Relaxed surfaces of MgHf3B8 (P6/mmm)

Miller indices refer to the conventional cell with roughly a = 6.2 Å, c = 3.5 Å. A slab's termination, or an adsorbate's site, needn't be the most stable one. Unless it was free, the lattice is the bulk crystal's, which may come from another functional.

A (20-21) slab (40 B, 15 Hf and 5 Mg atoms), relaxed in r2SCAN:
60
Lattice="6.2535 0 0 3.1267 8.8147 0 0 0 24.2701" pbc="T T F"
B 3.127 8.077 7.632
B 1.567 3.648 7.65
B 4.687 3.648 7.65
Mg 6.253 5.485 7.711
B 6.253 8.082 7.71
Hf 3.127 5.481 7.844
Hf 1.555 1.084 7.871
Hf 4.699 1.084 7.871
B 3.127 3.043 8.159
B 6.253 3.032 8.175
B 4.692 7.479 8.183
B 7.815 7.479 8.183
B 3.127 1.906 9.631
B 6.253 1.883 9.63
B 4.689 6.293 9.619
B 7.818 6.293 9.619
Hf 1.566 3.823 10.03
Hf 4.688 3.823 10.03
Hf 3.127 8.232 10.047
Mg 6.253 8.226 10.054
B 1.559 1.335 10.334
B 4.695 1.335 10.334
B 3.127 5.744 10.316
B 6.253 5.747 10.342
B 1.558 0.225 11.791
B 4.696 0.225 11.791
B 6.253 4.644 11.781
B 3.127 4.652 11.763
Mg 3.127 2.16 12.135
Hf 6.253 2.16 12.135
Hf 4.69 6.567 12.135
Hf 7.817 6.567 12.135
B 1.558 4.095 12.48
B 4.696 4.095 12.48
B 3.127 8.49 12.49
B 6.253 8.483 12.507
B 1.559 2.985 13.936
B 4.695 2.985 13.936
B 3.127 7.387 13.928
B 6.253 7.39 13.954
Hf 1.566 0.497 14.24
Hf 4.688 0.497 14.24
Mg 3.127 4.909 14.216
Hf 6.253 4.903 14.223
B 3.127 2.414 14.639
B 6.253 2.437 14.64
B 4.691 6.842 14.651
B 7.816 6.842 14.651
B 3.127 1.277 16.111
B 6.253 1.288 16.095
B 4.688 5.656 16.087
B 7.819 5.656 16.087
Hf 1.555 3.236 16.4
Hf 4.699 3.236 16.4
Hf 6.253 7.654 16.426
B 1.567 0.672 16.62
B 4.687 0.672 16.62
B 3.127 5.053 16.56
B 6.253 5.058 16.638
Mg 3.127 7.649 16.559

A (11-21) slab (40 B, 15 Hf and 5 Mg atoms), relaxed in r2SCAN with the first 24 atoms held:
60
Lattice="7.1553 0 0 -1.0427 7.0789 0 0 0 25.4677" pbc="T T F"
B 2.535 0.174 10.992
Hf 4.746 1.353 10.992
B -0.198 2.533 10.992
B 5.597 3.708 10.992
Hf 0.647 4.893 10.992
B 2.853 6.078 10.992
B 6.958 1.158 12.15
Hf 2.014 2.332 12.155
B 4.225 3.506 12.16
B 2.853 4.691 12.16
Mg 5.07 5.871 12.155
B 0.132 7.052 12.15
B 5.586 0.956 13.318
B 4.225 2.131 13.318
Hf 6.436 3.311 13.318
B 1.492 4.49 13.318
B 0.132 5.665 13.318
Hf 2.337 6.85 13.318
Mg 0.647 0.75 14.48
B 2.864 1.93 14.475
B 1.492 3.115 14.475
Hf 3.704 4.289 14.48
B 5.915 5.463 14.485
B 4.543 6.648 14.485
Mg 1.705 1.974 7.518
Hf 4.773 5.528 7.582
B 6.709 0.73 7.658
B 3.896 3.253 7.731
B 2.651 4.329 7.731
B -0.255 6.743 7.658
B 5.239 0.58 8.601
B 3.909 1.758 8.644
B 1.17 4.123 8.644
B -0.19 5.267 8.601
Hf 6.096 2.917 8.669
Hf 1.997 6.456 8.669
B 5.614 5.113 9.847
B 4.24 6.299 9.847
Hf 0.325 0.376 9.906
B 2.541 1.562 9.853
B 1.175 2.741 9.853
Mg 3.385 3.92 9.922
B 2.853 0.544 15.642
Hf 5.05 1.729 15.576
B 0.122 2.902 15.642
B 5.922 4.082 15.646
Hf 0.974 5.248 15.576
B 3.175 6.454 15.646
B 1.467 0.341 16.847
B 0.124 1.501 16.847
Hf 5.408 6.263 16.832
B 4.584 3.918 16.878
B 3.208 5.106 16.878
Mg 2.371 2.745 16.969
B 5.837 1.317 17.829
B 4.626 2.435 17.822
B 1.735 4.932 17.822
B 0.452 5.967 17.829
Hf 3.649 0.129 17.893
Hf -0.404 3.628 17.893

A (10-11) slab (64 B, 24 Hf and 8 Mg atoms), relaxed in r2SCAN with the first 36 atoms held:
96
Lattice="7.1553 0 0 1.69 11.2496 0 0 0 26.7045" pbc="T T F"
B 3.907 0.153 11.399
B 2.535 2.977 11.399
B 1.174 5.778 11.399
B 6.958 8.602 11.399
Hf 6.113 1.232 11.889
Hf 4.746 4.044 11.889
Hf 3.38 6.856 11.889
Hf 2.014 9.669 11.889
B 1.163 2.31 12.379
B 6.958 5.111 12.379
B 5.586 7.935 12.379
B 4.225 10.736 12.379
B 1.163 0.565 12.869
B 6.958 3.38 12.865
B 5.586 6.19 12.869
B 4.225 9.005 12.865
Mg 3.38 1.642 13.352
Hf 2.014 4.454 13.352
Mg 7.803 7.267 13.352
Hf 6.436 10.079 13.352
B 5.597 2.719 13.836
B 4.225 5.529 13.84
B 2.864 8.344 13.836
B 8.648 11.154 13.84
B 5.597 0.974 14.326
B 4.225 3.798 14.326
B 2.864 6.599 14.326
B 1.492 9.423 14.326
Hf 0.647 2.053 14.815
Hf 6.436 4.865 14.815
Hf 5.07 7.677 14.815
Hf 3.704 10.49 14.815
B 4.225 0.307 15.305
B 2.853 3.131 15.305
B 1.492 5.932 15.305
B 7.276 8.756 15.305
Mg 0.064 0.024 7.547
Hf 5.92 2.883 7.641
B 2.196 1.044 8.231
B 0.869 3.898 8.159
B 5.289 9.502 8.204
B 6.606 6.697 8.26
B 0.88 2.174 8.458
B 6.683 4.975 8.485
B 5.305 7.777 8.548
B 3.934 10.599 8.497
Hf 4.398 0.404 8.921
Hf 3.034 3.195 8.994
Hf 1.665 6.027 8.963
Hf 7.427 8.811 8.962
B 5.224 4.291 9.375
B 3.891 7.105 9.428
B 2.519 9.891 9.411
B 6.619 1.474 9.454
B 5.268 2.549 9.926
B 3.871 5.37 9.88
B 2.525 8.172 9.883
B 8.322 10.984 9.94
Mg 1.665 0.802 10.49
Hf 7.473 3.622 10.482
Mg 6.068 6.429 10.478
Hf 4.72 9.246 10.471
B 3.908 1.892 10.91
B 2.536 4.715 10.911
B 1.18 7.522 10.911
B 6.952 10.325 10.896
B 2.857 1.387 15.796
B 1.496 4.206 15.803
B 7.269 7.001 15.789
B 5.915 9.826 15.798
Mg 5.109 2.487 16.223
Hf 3.739 5.283 16.244
Mg 2.369 8.094 16.215
Hf 8.132 10.906 16.216
B 1.497 0.725 16.778
B 7.296 3.552 16.816
B 5.933 6.346 16.824
B 4.567 9.159 16.77
B 7.312 1.831 17.332
B 5.928 4.61 17.282
B 4.583 7.413 17.286
B 3.205 10.248 17.256
Hf 2.385 2.881 17.733
Hf 6.807 8.507 17.722
Hf 3.724 0.08 17.775
Hf 0.999 5.694 17.751
B 5.895 1.104 18.249
B 4.52 3.93 18.163
B 3.137 6.74 18.176
B 1.769 9.554 18.236
B 4.604 2.255 18.45
B 3.134 4.986 18.492
B 1.827 7.811 18.466
B 7.602 10.642 18.538
Hf 0.857 0.405 19.072
Mg 3.96 8.853 19.148

A (0001) slab (24 B, 9 Hf and 3 Mg atoms), relaxed in r2SCAN with the first 12 atoms held:
36
Lattice="6.2535 0 0 -3.1267 5.4157 0 0 0 23.6935" pbc="T T F"
Mg 0 0 10.977
Hf 3.127 0 10.977
Hf -1.563 2.708 10.977
Hf 1.563 2.708 10.977
B 1.57 0.906 12.716
B 4.684 0.906 12.716
B 0 1.813 12.716
B 3.127 1.805 12.716
B 0 3.61 12.716
B 3.127 3.603 12.716
B -1.557 4.509 12.716
B 1.557 4.509 12.716
Mg 0 0 7.399
Hf 3.127 0 7.55
Hf -1.563 2.708 7.55
Hf 1.563 2.708 7.55
B 1.578 0.911 9.223
B 4.676 0.911 9.223
B 0 1.822 9.223
B 3.127 1.805 9.244
B 0 3.61 9.244
B 3.127 3.594 9.223
B -1.549 4.505 9.223
B 1.549 4.505 9.223
Mg 0 0 14.472
Hf 3.127 0 14.539
Hf -1.563 2.708 14.539
Hf 1.563 2.708 14.539
B 1.538 0.888 16.131
B 4.715 0.888 16.131
B 0 1.776 16.131
B 3.127 1.805 16.089
B 0 3.61 16.089
B 3.127 3.64 16.131
B -1.589 4.528 16.131
B 1.589 4.528 16.131

A (30-31) slab (56 B, 21 Hf and 7 Mg atoms), relaxed in r2SCAN with the first 30 atoms held:
84
Lattice="6.2535 0 0 3.1267 11.7542 0 0 0 26.212" pbc="T T F"
Hf 1.563 1.839 11.505
Hf 4.69 1.839 11.505
B 3.127 3.798 11.505
B 6.253 3.794 11.512
B 3.127 11.634 11.505
B 6.253 11.637 11.499
B 4.684 7.298 12.31
B 7.823 7.298 12.31
Hf 3.127 9.259 12.307
Mg 6.253 9.259 12.307
B 4.684 11.22 12.303
B 7.823 11.22 12.303
B 3.127 2.969 13.101
B 6.253 2.966 13.108
Hf 1.563 4.925 13.108
Hf 4.69 4.925 13.108
B 3.127 6.884 13.108
B 6.253 6.881 13.114
Mg 3.127 0.591 13.909
Hf 6.253 0.591 13.909
B 1.557 2.552 13.905
B 4.697 2.552 13.905
B 4.684 10.384 13.912
B 7.823 10.384 13.912
B 3.127 6.056 14.703
B 6.253 6.052 14.71
Hf 4.69 8.011 14.71
Hf 7.817 8.011 14.71
B 3.127 9.97 14.71
B 6.253 9.967 14.717
Mg 3.127 11.694 7.487
Hf 6.253 11.682 7.544
B 4.693 9.899 7.644
B 7.814 9.899 7.644
B 6.253 9.408 8.247
Hf 4.684 7.426 8.315
Hf 7.823 7.426 8.315
B 3.127 9.384 8.284
B 3.127 5.574 8.398
B 6.253 5.599 8.469
Mg 6.253 3.096 9.034
B 1.592 1.138 9.112
B 4.662 1.138 9.112
Hf 3.127 3.137 9.125
B 1.562 5.09 9.052
B 4.692 5.09 9.052
B 3.127 0.715 9.892
B 6.253 0.731 9.88
B 3.127 8.535 9.898
B 6.253 8.558 9.894
Hf 4.691 10.521 9.947
Hf 7.816 10.521 9.947
B 1.562 4.202 10.7
B 4.691 4.202 10.7
Hf 3.127 6.179 10.742
B 4.683 8.121 10.685
B 7.824 8.121 10.685
Mg 6.253 6.185 10.755
Mg 3.127 3.681 15.437
B 1.555 1.72 15.545
B 4.699 1.72 15.545
Hf 6.253 3.68 15.462
B 1.558 5.666 15.513
B 4.695 5.666 15.513
B 6.253 1.316 16.338
B 3.127 9.1 16.329
B 6.253 9.097 16.349
Hf 4.683 11.035 16.343
Hf 7.824 11.035 16.343
B 3.127 1.292 16.354
B 4.694 8.631 16.996
B 7.813 8.631 16.996
B 1.562 4.815 17.129
B 4.691 4.815 17.129
Hf 6.253 6.806 17.128
Mg 3.127 6.835 17.27
B 3.127 4.348 17.696
B 6.253 4.34 17.789
Hf 1.563 2.556 17.889
Hf 4.691 2.556 17.889
B 3.127 0.497 18.043
B 6.253 0.504 18.033
B 1.565 0.27 18.49
B 4.688 0.27 18.49
